Relaxed crystal structures

RbGaTe2 (I-42d), relaxed in r2SCAN+rVV10:
{"group": "I-42d", "cell": {"a": 8.064, "c": 8.999}, "sites": [["Rb", "4a", 0, 0, 0], ["Ga", "4b", 0, 0, 0.5], ["Te", "8d", 0.3447, 0.25, 0.125]]}

RbGaTe2 (I-42d), relaxed in PBEsol:
{"group": "I-42d", "cell": {"a": 8.043, "c": 9.042}, "sites": [["Rb", "4a", 0, 0, 0], ["Ga", "4b", 0, 0, 0.5], ["Te", "8d", 0.3446, 0.25, 0.125]]}

TlGaTe2 (I-42d), relaxed in r2SCAN+rVV10:
{"group": "I-42d", "cell": {"a": 7.826, "c": 8.737}, "sites": [["Tl", "4a", 0, 0, 0], ["Ga", "4b", 0, 0, 0.5], ["Te", "8d", 0.3267, 0.25, 0.125]]}

NaGaTe2 (Fdd2), no spin, relaxed in r2SCAN+rVV10:
{"group": "Fdd2", "cell": {"a": 10.904, "b": 9.396, "c": 9.773}, "sites": [["Na", "8a", 0, 0, 0.04], ["Ga", "8a", 0, 0, 0.4646], ["Te", "16b", 0.2817, 0.9855, 0.0783]]}

NaGaTe2 (C2/c), relaxed in r2SCAN+rVV10:
{"group": "C2/c", "cell": {"a": 10.886, "b": 12.399, "c": 14.817, "beta": 94.65}, "sites": [["Na", "8f", -0.0049, 0.1156, 0.3976], ["Na", "8f", 0.2362, 0.39, 0.1301], ["Ga", "8f", 0.1172, 0.1957, 0.6441], ["Ga", "8f", 0.148, 0.4253, 0.8405], ["Te", "4e", 0, 0.4435, 0.25], ["Te", "4e", 0, 0.9285, 0.25], ["Te", "8f", 0.0512, 0.2986, 0.9577], ["Te", "8f", 0.2177, 0.0495, 0.5441], ["Te", "8f", 0.2159, 0.1846, 0.2674]]}
